Relaxed structures: amorphous SiO2/HfO2 with an oxide layer of 75% Mg and 25% U

Each slab has the added oxide between SiO2 below and HfO2 above. Learned potentials melted, quenched and relaxed it. DFT then relaxed only its middle, for up to 12 steps.

A slab (Hf24Mg6O108Si24U2), relaxed in r2SCAN:
164
Lattice="10.5 0 0 0 10.5 0 0 0 28" pbc="T T F"
O 4.413 2.258 5.011
O 3.94 5.146 5.061
O 2.058 3.404 5.2
O 4.41 7.723 5.315
O 5.436 10.142 5.402
O 2.868 0.084 5.471
Si 3.628 3.621 5.545
O 1.858 6.798 5.47
O 9.622 7.086 5.519
O 0.536 1.276 5.708
O 7.02 7.79 5.677
Si 4.308 0.776 5.759
Si 3.434 6.524 5.797
O 0.703 9.109 5.889
O 10.113 3.799 6.04
Si 5.616 8.594 5.966
Si 0.883 2.815 6.129
O 7.891 5.193 6.149
Si 0.564 7.515 6.147
Si 1.424 10.497 6.208
Si 8.194 6.815 6.27
Si 8.693 3.921 6.814
O 8.135 2.381 6.861
O 3.928 3.719 7.134
O 4.317 1.161 7.351
O 3.536 6.479 7.407
O 1.507 2.741 7.645
O 5.439 8.671 7.583
O 0.491 7.145 7.743
O 1.609 0.13 7.83
O 6.822 0.281 7.879
O 8.406 7.182 7.851
Si 7.302 1.797 8.145
Si 4.563 2.6 8.088
O 6.127 2.892 8.186
O 8.848 4.271 8.374
Si 1.221 1.483 8.632
Si 6.03 9.64 8.733
Si 9.74 7.282 8.789
O 10.141 1.523 8.893
Si 3.687 6.437 8.993
O 3.977 2.851 9.538
O 5.071 5.818 9.511
O 4.808 10.223 9.62
O 7.801 1.769 9.689
O 9.783 8.66 9.672
O 6.965 8.818 9.736
Si 8.984 4.684 9.902
O 9.886 6.043 9.873
O 2.617 6.96 9.95
O 1.91 1.496 10.08
Si 9.306 1.771 10.254
O 7.539 5.175 10.383
O 9.548 3.361 10.733
Si 3.172 2.237 10.784
Si 6.079 5.677 10.823
O 9.6 0.444 11.166
Si 9.597 9.291 11.181
Si 4.397 10.178 11.233
Si 6.756 8.611 11.351
O 6.165 7.123 11.521
O 4.095 1.24 11.636
O 3.189 9.275 11.587
O 2.656 3.434 11.702
O 5.625 4.565 11.883
Mg 2.248 7.707 11.891
O 8.243 8.785 11.925
O 5.796 9.736 11.953
O 0.204 8.586 12.143
O 3.168 6.005 12.527
O 7.591 3.083 13.267
Si 6.429 4.193 13.302
U 2.929 4.433 13.499
O 0.71 3.954 13.699
Mg 9.068 4.711 13.785
Si 0.027 8.011 13.759
O 7.175 5.467 13.929
O 9.547 6.715 13.914
O 1.593 7.67 13.907
O 5.058 3.719 14.087
O 9.756 1.378 14.155
O 2.783 2.589 14.581
O 6.103 8.15 14.687
O 9.954 9.17 14.721
Mg 7.734 7.15 14.795
O 6.105 0.582 14.919
Mg 7.839 1.804 14.897
U 0.538 2.404 15.043
O 2.814 5.417 15.225
Hf 4.922 2.086 15.384
O 9.356 3.706 15.491
Mg 2.483 7.546 15.588
O 6.666 2.927 16.117
Hf 5.958 9.329 16.093
O 4.03 8.534 16.54
O 8.011 8.453 16.472
O 0.668 0.947 16.624
O 8.341 0.752 16.667
Hf 9.732 9.684 16.665
O 4.228 0.801 16.825
O 1.082 3.495 16.768
O 1.191 8.777 16.804
O 4.332 3.417 16.917
O 7.924 5.742 16.866
O 0.977 6.051 16.993
O 4.498 5.884 17.119
Hf 9.789 4.829 17.204
Hf 6.126 4.625 17.29
Hf 2.735 4.759 17.347
Mg 2.785 9.903 17.409
O 6.141 8.483 18.145
O 9.5 3.22 18.307
Hf 7.89 7.36 18.33
Hf 7.873 1.776 18.39
Hf 4.43 7.446 18.441
O 9.654 8.513 18.389
Hf 0.883 2.01 18.471
Hf 4.389 2 18.499
Hf 0.985 7.517 18.484
O 2.607 3.259 18.72
O 6.27 3.269 18.683
O 2.744 8.494 18.834
O 2.568 0.767 18.867
O 6.149 0.768 18.877
O 9.704 0.76 18.927
O 2.653 5.996 18.919
O 6.274 6.017 18.909
O 9.638 6.011 18.881
O 0.913 1.906 20.556
O 4.415 1.904 20.553
O 7.915 1.904 20.553
O 0.913 7.157 20.563
O 4.413 7.155 20.558
O 7.918 7.153 20.561
O 0.916 4.631 20.756
O 4.415 4.63 20.754
O 7.918 4.628 20.753
O 0.916 9.879 20.753
O 4.417 9.878 20.75
O 7.92 9.877 20.753
Hf 2.666 0.493 21.038
Hf 6.169 0.491 21.038
Hf 9.667 0.493 21.04
Hf 2.665 5.745 21.046
Hf 6.167 5.742 21.044
Hf 9.666 5.745 21.047
Hf 0.915 3.157 22.142
Hf 4.415 3.155 22.139
Hf 7.916 3.155 22.14
Hf 0.916 8.409 22.146
Hf 4.417 8.408 22.142
Hf 7.918 8.407 22.144
O 2.668 1.862 22.509
O 6.166 1.863 22.507
O 9.663 1.861 22.512
O 2.671 7.114 22.518
O 6.164 7.114 22.513
O 9.664 7.112 22.521
O 2.665 4.303 22.569
O 6.166 4.303 22.567
O 9.666 4.302 22.569
O 2.665 9.555 22.566
O 6.168 9.555 22.565
O 9.668 9.554 22.569

A slab (Hf24Mg6O108Si24U2), relaxed in r2SCAN:
164
Lattice="10.5 0 0 0 10.5 0 0 0 29" pbc="T T F"
O 0.461 9.756 5.335
O 0.655 1.933 5.44
O 9.621 7.134 5.53
O 3.019 0.403 5.768
O 9.746 4.379 5.834
Si 1.363 0.512 5.944
Si 9.87 8.713 6.028
O 8.379 9.39 6.018
Si 10.28 2.947 6.425
O 5.738 10.232 6.447
Si 9.252 5.818 6.478
Si 4.124 10.233 6.825
O 7.651 5.815 6.883
O 3.642 8.702 6.886
O 8.962 2.128 6.963
O 4.944 6.432 6.961
Si 7.14 9.61 7.075
O 2.16 6.698 7.424
O 0.056 8.493 7.481
O 1.25 0.537 7.561
Si 3.674 7.267 7.596
O 0.745 3.134 7.74
Si 6.43 6.566 7.676
O 6.796 8.162 7.739
O 10.139 5.967 7.834
Si 0.728 7.141 8.077
O 7.773 0.113 8.189
O 4.055 0.388 8.319
Si 8.644 1.46 8.415
Si 0.999 1.764 8.597
O 10.072 1.284 9.21
O 6.143 5.999 9.197
O 3.961 7.389 9.191
O 7.844 2.489 9.365
O 2.236 1.887 9.589
O 0.926 7.274 9.647
Si 3.456 0.809 9.758
Si 4.899 6.497 10.237
O 2.915 9.952 10.454
O 9.687 9.002 10.637
O 4.394 1.655 10.796
Si 8.081 2.506 10.969
O 4.296 5.234 10.991
Si 0.164 7.712 10.98
O 8.789 1.102 11.395
O 8.841 3.881 11.383
O 5.282 7.694 11.356
O 9.916 6.406 11.584
Si 9.743 10.337 11.584
O 0.785 0.37 11.692
O 6.662 2.404 11.674
Si 2.037 9.77 11.804
O 1.361 8.297 11.924
Mg 3.781 3.665 12.009
O 5.765 10.294 11.97
Si 5.458 1.393 12.059
Si 9.23 5.136 12.338
Si 5.779 8.742 12.47
O 2.018 3.041 12.78
O 7.272 8.271 12.923
O 9.48 9.696 13.042
O 7.927 5.682 13.127
O 2.768 10.302 13.101
O 4.83 2.206 13.31
O 10.27 4.531 13.44
Mg 1.449 1.237 13.696
Si 1.32 4.115 13.757
O 2.281 5.42 13.795
Si 7.726 7.068 13.957
O 5.01 8.78 13.959
O 7.179 0.819 14.115
O 10.008 1.396 14.385
O 9.052 7.563 14.677
O 2.106 7.942 14.93
Mg 3.218 9.565 14.858
U 8.735 10.227 14.855
O 6.471 6.942 15.018
O 7.711 3.336 15.114
Si 2.487 6.391 15.13
O 1.139 3.306 15.178
Si 5.777 8.39 15.417
U 6.172 2.175 15.477
O 2.03 0.621 15.574
O 3.928 6.025 15.723
Mg 0.144 7.631 15.71
O 4.805 0.854 15.79
Hf 9.666 2.792 15.833
O 7.107 9.266 15.826
O 4.594 3.436 15.951
O 10.314 9.591 16.026
Mg 2.767 2.52 16.128
O 1.171 5.953 16.05
O 8.366 1.193 16.404
O 4.648 8.86 16.47
Hf 1.119 0.164 17.394
O 9.645 4.205 17.399
Hf 4.563 5.013 17.364
O 0.032 1.899 17.472
O 6.588 3.852 17.515
O 2.577 3.996 17.563
O 9.747 6.761 17.748
O 2.912 1.435 17.805
O 6.24 6.372 17.813
Hf 4.462 0.089 17.909
O 6.233 1.146 17.866
Hf 1.121 5.503 18.039
Hf 8.027 5.282 18.113
O 2.963 6.387 18.062
O 2.518 9.416 18.133
Mg 8.147 0.2 18.19
O 10.2 9.779 18.589
O 7.776 8.961 18.889
O 4.599 3.868 19.168
O 4.811 9.114 19.223
Hf 6.328 2.673 19.256
Hf 2.79 2.802 19.312
Hf 9.924 2.753 19.32
Hf 6.275 7.729 19.334
Hf 3.027 7.874 19.338
Hf 9.622 8.062 19.288
O 0.967 4.09 19.52
O 8.12 3.95 19.557
O 8.205 1.455 19.701
O 1.056 7.005 19.655
O 4.54 1.383 19.768
O 1.092 1.501 19.797
O 8.063 6.593 19.784
O 4.596 6.67 19.906
O 2.836 2.61 21.435
O 6.338 2.611 21.436
O 9.839 2.609 21.438
O 2.839 7.861 21.433
O 6.342 7.862 21.432
O 9.842 7.862 21.431
O 2.838 0.083 21.628
O 6.341 0.085 21.63
O 9.838 0.082 21.632
O 2.839 5.334 21.631
O 6.337 5.333 21.63
O 9.836 5.334 21.632
Hf 1.088 1.197 21.919
Hf 4.59 1.198 21.917
Hf 8.09 1.199 21.921
Hf 1.088 6.447 21.916
Hf 4.588 6.449 21.917
Hf 8.086 6.447 21.918
Hf 2.838 3.861 23.02
Hf 6.336 3.861 23.02
Hf 9.837 3.861 23.022
Hf 2.838 9.112 23.018
Hf 6.339 9.112 23.018
Hf 9.839 9.109 23.019
O 1.088 2.566 23.392
O 4.588 2.565 23.39
O 8.09 2.567 23.393
O 1.088 5.007 23.443
O 4.588 5.007 23.445
O 8.085 5.007 23.446
O 1.088 7.816 23.387
O 4.591 7.817 23.388
O 8.089 7.816 23.389
O 1.089 10.257 23.445
O 4.588 10.257 23.442
O 8.088 10.258 23.447

A slab (Hf24Mg6O108Si24U2), relaxed in r2SCAN:
164
Lattice="10.5 0 0 0 10.5 0 0 0 29" pbc="T T F"
O 3.448 8.718 5.368
O 0.634 7.739 5.523
O 6.03 9.548 5.498
O 8.596 8.468 5.857
O 4.009 0.845 5.965
O 7.993 0.663 6.13
Si 2.166 7.961 6.094
Si 4.506 9.771 6.08
O 9.42 3.087 6.248
O 9.349 5.873 6.34
O 2.666 6.396 6.32
Si 7.485 9.611 6.271
O 3.148 3.468 6.432
Si 9.773 7.464 6.413
O 10.472 0.589 6.514
Si 9.185 1.55 6.808
Si 3.411 1.947 7.027
Si 2.521 4.906 7.028
Si 9.834 4.478 7.053
O 0.948 4.583 7.202
O 1.863 9.152 7.209
Si 1.078 0.036 7.57
O 2.069 1.305 7.685
O 4.611 9.432 7.677
O 7.209 9.273 7.834
O 10.144 7.732 7.989
O 4.399 2.02 8.325
O 8.902 1.745 8.408
O 3.348 5.159 8.386
O 9.188 4.302 8.542
Si 5.838 8.989 8.632
O 0.243 10.16 8.91
O 5.655 7.423 9.02
Si 9.138 2.946 9.496
Si 10.374 7.033 9.504
O 1.188 6.054 9.619
Si 3.785 2.361 9.795
Si 2.662 5.351 9.888
O 6.013 9.872 9.988
O 0.151 2.549 10.127
O 8.986 6.422 10.116
O 2.817 3.702 10.169
Si 10.233 9.764 10.337
O 8.69 10.17 10.325
O 2.646 1.329 10.39
O 3.868 6.214 10.497
O 8.04 3.135 10.587
Si 5.237 6.99 10.622
O 0.13 8.229 10.577
O 4.917 2.559 10.908
Si 1.127 1.59 10.968
Si 7.287 9.799 10.997
O 6.507 5.993 11.063
O 0.563 0.145 11.379
Si 7.977 6.72 11.356
O 7.529 8.27 11.462
Mg 6.542 3.595 11.621
O 4.848 8.059 11.845
O 2.25 5.182 11.965
O 7.047 0.298 12.211
O 1.382 2.174 12.521
U 3.433 3.344 12.559
O 4.926 4.448 12.688
O 9.355 1.656 12.85
O 8.553 6.305 12.795
Si 7.834 1.291 13.238
O 7 2.651 13.32
Si 4.162 8.278 13.354
Si 2.243 5.84 13.482
O 2.971 9.356 13.645
Si 0.217 1.662 13.715
O 4.239 2.038 13.738
O 3.514 6.818 13.76
O 0.848 6.464 13.889
O 2.491 4.363 14.23
O 0.429 0.171 14.261
O 5.365 8.892 14.343
Hf 9.482 6.718 14.508
Mg 4.005 0.217 14.667
O 7.801 0.483 14.656
O 0.327 2.789 14.827
Mg 5.955 2.619 14.916
O 7.83 7.839 15.472
O 2.451 1.179 15.561
O 5.902 4.44 15.564
Hf 1.537 9.695 15.581
O 8.995 5.285 15.684
Hf 6.745 9.661 15.658
O 5.432 0.923 15.845
O 10.463 8.159 15.772
Hf 1.953 3.043 16.022
Mg 7.002 6.017 15.978
O 3.328 9.495 16.414
O 3.387 4.386 16.557
Si 4.935 4.474 16.887
O 8.32 9.88 17.315
O 0.539 3.415 17.438
O 0.512 9.972 17.441
O 5.427 5.949 17.482
O 5.788 9.61 17.532
O 8.371 2.813 17.629
O 5.414 3.046 17.646
U 9.392 8.116 17.63
Hf 4.348 0.995 17.671
O 0.096 6.384 17.725
O 8.013 6.401 17.686
Hf 9.292 4.593 17.787
O 2.75 2.184 17.908
Mg 9.44 1.136 18.078
Mg 4.17 8.52 18.066
O 2.508 7.865 18.746
O 3.369 10.274 18.914
Hf 6.879 2.857 19.161
Hf 1.539 3.085 19.225
Hf 6.558 6.223 19.229
Hf 1.492 6.288 19.249
Hf 1.531 9.774 19.211
Hf 6.9 9.893 19.225
O 7.949 4.617 19.333
O 2.634 4.722 19.286
O 8.131 8.246 19.263
O 7.992 1.043 19.433
O 5.478 1.127 19.451
O 0.452 1.141 19.56
O 0.054 4.574 19.638
O 5.489 8.044 19.635
O 0.153 8.191 19.61
O 5.522 4.588 19.764
O 1.348 2.863 21.311
O 6.598 2.853 21.312
O 1.351 6.351 21.306
O 6.6 6.355 21.309
O 6.601 9.849 21.311
O 1.35 9.854 21.31
O 4.073 2.853 21.505
O 9.321 2.857 21.503
O 4.075 6.352 21.502
O 9.324 6.355 21.499
O 4.075 9.852 21.502
O 9.326 9.858 21.505
Hf 5.189 1.102 21.796
Hf 10.439 1.108 21.795
Hf 5.19 4.604 21.795
Hf 10.441 4.606 21.793
Hf 5.193 8.102 21.795
Hf 10.442 8.104 21.79
Hf 2.605 2.854 22.894
Hf 7.855 2.855 22.895
Hf 2.606 6.352 22.891
Hf 7.858 6.353 22.892
Hf 2.606 9.851 22.893
Hf 7.856 9.852 22.894
O 1.312 1.11 23.264
O 3.752 1.101 23.318
O 6.562 1.103 23.265
O 9.003 1.106 23.32
O 1.313 4.61 23.268
O 3.755 4.603 23.319
O 6.564 4.607 23.265
O 9.005 4.605 23.318
O 1.314 8.103 23.262
O 3.755 8.102 23.319
O 6.565 8.104 23.269
O 9.006 8.103 23.315

A slab (Hf24Mg6O108Si24U2), relaxed in r2SCAN:
164
Lattice="10.5 0 0 0 10.5 0 0 0 28" pbc="T T F"
O 0.962 0.732 5.128
O 6.463 9.793 5.075
O 8.982 10.395 5.136
O 8.366 7.775 5.313
O 3.79 0.089 5.357
O 9.45 2.54 5.377
O 7.145 3.904 5.456
Si 9.97 1.032 5.736
O 9.337 5.275 5.686
Si 7.912 9.303 5.654
O 4.889 5.607 5.759
O 4.597 8.189 5.803
Si 5.062 9.721 5.913
Si 2.286 0.317 5.993
O 4.737 3.018 5.999
Si 8.681 3.822 6.024
Si 5.747 4.28 6.191
Si 9.066 6.73 6.368
Si 4.341 6.861 6.664
O 0.046 7.358 6.698
O 1.889 9.407 6.704
O 2.49 1.681 6.866
O 2.732 6.909 7.009
Si 3.699 2.698 7.189
Si 1.471 7.931 7.262
O 7.829 9.237 7.288
O 9.979 0.842 7.352
O 5.452 10.163 7.452
O 8.748 3.639 7.644
O 8.011 6.479 7.627
O 3.157 4.156 7.729
O 6.177 4.528 7.741
O 5.326 6.929 7.974
Si 6.609 5.971 8.348
Si 6.807 9.943 8.342
O 4.516 2.015 8.408
O 0.675 4.201 8.368
O 1.493 8.249 8.829
Si 9.735 3.609 8.896
Si 10.274 0.703 9.017
Si 2.154 4.514 8.985
O 6.824 0.838 9.163
O 9.639 2.126 9.513
O 6.464 8.83 9.473
Si 5.652 1.928 9.559
O 9.396 9.91 9.648
O 1.144 0.66 9.829
O 2.116 5.963 9.755
O 6.767 6.135 9.925
O 6.404 3.184 10.129
O 9.341 4.546 10.143
O 2.648 3.507 10.182
Si 1.651 7.47 10.219
Si 6.795 7.653 10.487
O 4.535 1.602 10.834
O 0.203 7.769 10.867
Si 9.531 8.863 10.9
O 8.248 7.918 11.047
Si 3.691 2.948 11.273
O 2.643 8.136 11.337
Mg 1.132 1.438 11.632
Si 9.664 4.381 11.718
O 5.715 7.591 11.701
Mg 6.582 3.43 11.989
O 4.6 4.031 12.12
O 10.319 2.892 12.277
O 0.127 5.463 12.319
O 9.552 9.623 12.361
O 2.788 2.379 12.525
O 8.275 4.246 12.592
Si 2.496 8.849 12.823
O 1.854 10.387 12.907
Mg 4.028 0.811 13.133
O 5.809 1.867 13.214
O 4.08 9.254 13.245
O 4.246 6.253 13.706
U 5.553 7.613 13.704
O 7.533 8.259 13.694
Si 8.684 9.419 13.739
O 7.875 0.291 13.861
Mg 0.88 6.183 13.862
O 1.733 7.947 13.901
Hf 9.53 3.331 14.188
U 3.792 3.8 14.245
Si 6.864 1.445 14.38
O 2.165 4.675 14.364
O 7.738 2.749 14.677
Mg 0.806 10.459 14.67
O 3.764 1.885 14.914
O 9.771 9.125 14.918
O 10.386 1.72 15.049
O 10.149 5.019 15.099
O 5.3 4.569 15.357
O 5.5 8.292 15.524
O 6.095 0.919 15.68
O 0.87 10.434 16.743
Hf 4.662 1.57 16.922
O 8.835 3.379 16.95
O 3.495 3.454 16.889
O 3.533 10.294 16.885
O 9.359 6.921 16.997
O 8.773 10.448 16.994
O 0.82 3.3 17.077
Hf 10.108 5.021 17.111
Hf 10.003 8.79 17.063
Hf 10.12 1.637 17.157
O 4.075 6.835 17.244
Hf 4.97 4.922 17.361
Hf 4.97 8.822 17.409
O 5.867 3.003 17.826
O 5.742 0.185 18.097
O 6.705 5.384 18.114
O 1.272 8.387 18.118
O 1.297 5.416 18.192
O 6.707 8.376 18.181
Hf 2.202 10.365 18.415
Hf 2.226 3.315 18.487
Hf 7.648 3.547 18.539
Hf 2.556 6.879 18.579
Mg 7.944 6.88 18.593
Hf 7.598 10.229 18.576
O 0.994 1.503 18.736
O 3.516 1.629 18.846
O 8.653 1.655 18.933
O 3.689 4.997 19.035
O 9.068 5.046 18.998
O 3.663 8.711 19.033
O 9.098 8.755 18.973
O 7.733 3.378 20.641
O 7.735 6.876 20.639
O 7.733 10.382 20.641
O 2.481 3.366 20.662
O 2.483 6.864 20.655
O 2.48 10.376 20.655
O 5.006 3.376 20.844
O 5.007 6.874 20.835
O 10.261 6.878 20.846
O 5.004 10.378 20.839
O 10.259 3.376 20.854
O 10.258 10.378 20.851
Hf 3.886 1.626 21.141
Hf 9.143 1.628 21.133
Hf 3.888 5.124 21.14
Hf 9.144 5.128 21.129
Hf 3.89 8.624 21.132
Hf 9.145 8.628 21.13
Hf 1.224 3.373 22.246
Hf 6.477 3.378 22.226
Hf 1.226 6.873 22.24
Hf 6.477 6.877 22.221
Hf 1.226 10.374 22.242
Hf 6.474 10.379 22.224
O 2.517 1.618 22.619
O 7.764 1.632 22.598
O 2.516 5.122 22.614
O 7.765 5.132 22.593
O 2.517 8.619 22.603
O 7.764 8.629 22.591
O 0.074 1.625 22.67
O 5.325 1.628 22.66
O 0.073 5.128 22.666
O 5.326 5.131 22.66
O 0.074 8.626 22.667
O 5.326 8.628 22.654

A slab (Hf24Mg6O108Si24U2), relaxed in r2SCAN:
164
Lattice="10.5 0 0 0 10.5 0 0 0 29" pbc="T T F"
O 3.967 4.629 5.32
O 3.258 1.998 5.556
O 1.226 3.705 5.612
O 4.621 7.228 5.653
Si 2.859 3.557 5.915
O 6.643 5.344 5.983
Si 5.016 5.669 6.067
O 6.356 9.007 6.318
O 9.648 1.973 6.384
O 9.304 4.615 6.363
O 8.404 7.239 6.421
O 3.869 9.921 6.372
O 8.76 9.915 6.545
Si 10.417 3.417 6.594
Si 4.815 8.59 6.587
Si 8.084 5.656 6.748
Si 3.644 0.997 6.802
Si 7.81 8.662 6.95
Si 8.967 0.831 7.333
O 5.014 1.647 7.391
O 2.965 3.715 7.527
O 4.716 5.544 7.645
O 2.458 1.23 7.944
O 7.546 1.38 7.891
O 0.539 3.223 8.113
O 4.599 8.04 8.117
O 2.336 6.853 8.301
O 8.011 5.58 8.377
Si 6.07 1.26 8.538
Si 2.073 2.758 8.479
Si 3.93 6.607 8.543
O 9.85 0.458 8.627
O 7.625 8.585 8.583
O 5.637 10.237 8.906
O 10.43 6.488 9.101
O 0.984 8.976 9.192
Si 1.206 7.391 9.354
O 5.739 2.276 9.727
Si 9.032 5.811 9.67
Si 6.733 9.347 9.677
Si 0.154 10.203 9.789
O 2.426 2.877 10.056
O 4.133 6.074 10.081
O 9.614 4.372 10.236
O 7.459 0.011 10.537
O 1.136 0.748 10.485
O 6.088 8.295 10.672
O 8.434 6.658 10.863
O 1.727 7.351 10.913
O 6.956 4.209 11.031
Si 5.908 3.067 11.114
O 9.837 9.575 11.069
O 8.846 2.064 11.247
Si 1.737 2.012 11.262
Si 4.358 5.376 11.524
Si 9.623 3.467 11.556
O 4.504 3.784 11.623
Si 7.676 1.078 11.722
O 0.64 2.971 11.943
Si 5.568 7.872 12.098
O 6.343 1.872 12.183
Mg 7.635 5.538 12.167
O 5.609 6.231 12.214
Si 2.648 7.4 12.199
O 4.008 8.33 12.15
O 2.602 1.316 12.478
O 3.116 5.86 12.508
Si 9.508 9.744 12.62
O 9.084 4.239 12.864
O 8.244 0.199 12.961
O 6.497 8.403 13.31
O 0.232 0.007 13.407
O 9.234 8.345 13.357
O 1.954 8.042 13.514
U 2.129 10.437 14.027
O 7.776 6.282 14.123
Si 7.868 7.887 14.078
Mg 8.967 4.857 14.628
O 3.919 0.169 14.759
O 1.751 1.486 15.333
O 0.802 6.235 15.43
O 4.216 7.468 15.389
U 2.407 7.055 15.585
O 7.749 8.408 15.598
O 1.581 9.227 15.706
O 4.822 3.22 15.927
O 8.392 3.556 15.923
O 8.028 0.734 16.061
Mg 9.726 1.75 16.054
Mg 6.719 2.256 16.067
Mg 6.103 7.407 16.125
Hf 3.712 1.607 16.254
O 5.438 0.981 17.262
O 2.862 5.403 17.289
O 6.106 5.865 17.302
Hf 8.253 9.681 17.258
O 10.151 0.31 17.421
O 2.666 7.978 17.573
O 9.897 8.328 17.647
O 2.97 0.176 17.686
O 2.844 2.86 17.691
O 10.14 2.883 17.693
O 10.049 5.431 17.695
O 6.358 8.62 17.724
Hf 4.769 4.337 17.795
O 6.557 3.243 17.876
Hf 8.399 4.181 17.943
Hf 1.184 9.514 17.918
Hf 1.224 4.29 18.127
Mg 4.707 9.687 18.221
O 8.001 0.516 18.913
Hf 6.39 7.073 19.149
Hf 9.893 1.509 19.21
Hf 6.263 1.646 19.193
O 8.039 5.777 19.156
Hf 9.828 6.974 19.158
Hf 2.93 1.536 19.315
O 4.639 5.725 19.333
Hf 2.971 6.864 19.253
O 1.151 0.447 19.456
O 1.271 5.725 19.482
O 8.368 2.999 19.638
O 4.623 3.065 19.556
O 4.581 8.243 19.642
O 1.152 8.281 19.62
O 4.684 0.514 19.687
O 1.2 3.003 19.698
O 8.165 8.21 19.669
O 2.918 1.874 21.319
O 6.415 1.876 21.317
O 9.913 1.873 21.314
O 2.918 7.124 21.317
O 6.411 7.124 21.319
O 9.916 7.123 21.315
O 2.919 4.401 21.51
O 6.412 4.402 21.511
O 9.917 4.399 21.51
O 2.918 9.65 21.511
O 6.414 9.652 21.509
O 9.916 9.651 21.51
Hf 1.168 3.285 21.797
Hf 4.665 3.284 21.802
Hf 8.165 3.285 21.799
Hf 1.166 8.536 21.796
Hf 4.666 8.534 21.8
Hf 8.165 8.536 21.799
Hf 2.918 0.62 22.902
Hf 6.417 0.621 22.901
Hf 9.917 0.623 22.899
Hf 2.918 5.87 22.901
Hf 6.415 5.87 22.903
Hf 9.917 5.87 22.898
O 1.162 1.916 23.271
O 4.67 1.914 23.277
O 8.168 1.915 23.274
O 1.169 4.723 23.325
O 4.664 4.72 23.332
O 8.165 4.721 23.325
O 1.163 7.165 23.268
O 4.666 7.163 23.275
O 8.168 7.162 23.269
O 1.169 9.975 23.323
O 4.667 9.972 23.328
O 8.165 9.973 23.325

A slab (Hf24Mg6O108Si24U2), relaxed in r2SCAN:
164
Lattice="10.5 0 0 0 10.5 0 0 0 29" pbc="T T F"
O 2.502 4.258 5.222
O 5.231 5.897 5.444
O 10.445 3.09 5.64
Si 3.899 4.96 5.872
O 7.493 2.953 6.066
O 7.966 6.501 6.101
Si 1.437 3.488 6.235
O 4.702 3.563 6.199
Si 9.06 3.06 6.581
Si 6.396 6.218 6.588
O 0.376 6.528 6.614
O 3.147 6.063 6.844
O 2.119 2.193 6.899
Si 6.14 3.351 6.948
Si 9.309 6.097 6.984
O 9.16 4.525 7.225
O 5.918 7.503 7.444
O 6.425 4.864 7.525
Si 1.668 5.991 7.534
O 9.197 1.808 7.614
O 1.319 4.409 7.595
O 5.834 2.175 8.018
O 5.696 10.062 8.182
O 3.481 0.656 8.264
O 9.209 6.753 8.432
Si 2.323 1.757 8.452
Si 6.169 8.598 8.603
Si 5.029 0.92 8.682
O 7.749 8.847 8.795
O 0.892 1.212 8.973
O 1.892 6.64 9.014
Si 9.854 1.72 9.097
O 2.974 2.855 9.488
Si 8.664 7.739 9.558
O 5.143 8.068 9.712
O 9.187 0.557 10.005
O 9.765 3.089 9.955
O 4.992 1.322 10.258
O 9.83 8.513 10.328
Si 1.941 6.096 10.586
O 7.797 6.928 10.648
Si 3.766 2.245 10.786
O 0.81 4.962 10.838
O 3.449 5.52 10.804
Si 9.799 9.969 11.046
Si 4.822 8.75 11.115
O 3.392 9.455 11.148
O 6.122 5.045 11.201
Si 10.121 3.948 11.288
O 0.829 10.206 11.427
O 6.108 9.617 11.519
O 2.701 1.412 11.612
O 8.782 4.751 11.741
Si 7.503 5.75 11.718
O 4.286 3.334 11.847
Si 4.613 4.94 11.762
O 1.733 7.195 11.801
Si 2.323 10.391 11.942
O 4.806 7.412 12.069
O 7.074 1.521 12.394
O 8.915 9.975 12.404
O 0.085 2.982 12.532
O 7.194 6.358 13.197
U 7 10.458 13.224
O 4.524 5.222 13.38
Si 1.501 7.188 13.424
O 2.375 10.207 13.514
O 0.817 5.733 13.765
O 4.948 9.294 13.904
U 5.312 7.305 13.974
O 0.365 8.207 13.997
Si 0.603 2.75 14.068
Mg 4.012 3.357 14.099
O 5.012 1.606 14.242
O 7.337 8.79 14.224
O 2.158 2.814 14.319
O 2.879 7.318 14.318
O 10.461 1.276 14.677
Mg 0.917 9.922 14.715
Mg 9.071 7.929 14.837
Mg 3.732 0.091 14.858
O 10.28 3.787 15.054
O 7.83 1.351 15.203
Si 0.253 5.336 15.229
Si 9.286 0.883 15.771
O 9.498 6.166 15.834
Hf 5.993 1.92 15.915
O 5.119 3.736 15.941
O 5.186 7.112 15.856
O 9.312 9.748 15.902
Mg 3.158 6.768 16.205
O 2.178 10.118 16.2
O 1.517 5.509 16.281
O 5.142 0.163 16.388
O 9.518 1.256 17.335
Mg 8.899 4.96 17.45
O 6.792 2.767 17.671
O 3.53 8.185 17.716
O 3.403 3.032 17.845
O 7.009 5.456 17.755
O 3.683 5.594 17.751
O 7.203 8.296 17.769
O 0.021 3.746 17.884
Hf 5.367 4.338 17.934
Hf 5.378 9.374 17.887
Hf 1.908 4.43 18.01
O 0.138 8.796 18.049
Hf 2.056 9.695 18.077
Hf 8.74 9.749 18.207
O 6.823 0.164 18.504
O 3.917 0.082 18.784
O 1.497 0.9 18.985
O 9.098 6.101 19.048
Hf 10.379 2.173 19.204
O 1.678 6.003 19.261
Hf 7.147 6.873 19.254
Hf 3.35 1.87 19.416
Hf 7.213 1.905 19.431
Hf 3.656 6.955 19.396
Hf 0.1 7.317 19.451
O 8.981 0.687 19.636
O 5.349 5.798 19.603
O 5.28 2.917 19.762
O 8.704 3.232 19.847
O 5.303 8.349 19.751
O 1.751 3.252 19.852
O 1.949 8.457 19.882
O 8.772 8.474 19.862
O 0.044 2.014 21.496
O 3.541 2.014 21.497
O 7.043 2.017 21.495
O 0.045 7.265 21.498
O 3.542 7.265 21.499
O 7.046 7.266 21.498
O 0.049 4.542 21.693
O 3.548 4.541 21.692
O 7.049 4.543 21.69
O 0.048 9.79 21.692
O 3.547 9.79 21.692
O 7.048 9.791 21.69
Hf 1.798 3.426 21.982
Hf 5.298 3.427 21.98
Hf 8.798 3.428 21.98
Hf 1.797 8.677 21.984
Hf 5.297 8.678 21.982
Hf 8.797 8.678 21.983
Hf 0.048 0.763 23.08
Hf 3.548 0.763 23.081
Hf 7.048 0.764 23.079
Hf 0.05 6.013 23.083
Hf 3.55 6.011 23.083
Hf 7.049 6.012 23.082
O 1.794 2.056 23.455
O 5.295 2.057 23.451
O 8.795 2.057 23.452
O 1.8 4.864 23.507
O 5.3 4.866 23.506
O 8.799 4.866 23.506
O 1.795 7.306 23.458
O 5.295 7.307 23.454
O 8.797 7.307 23.456
O 1.798 10.115 23.506
O 5.299 10.116 23.505
O 8.798 10.116 23.506
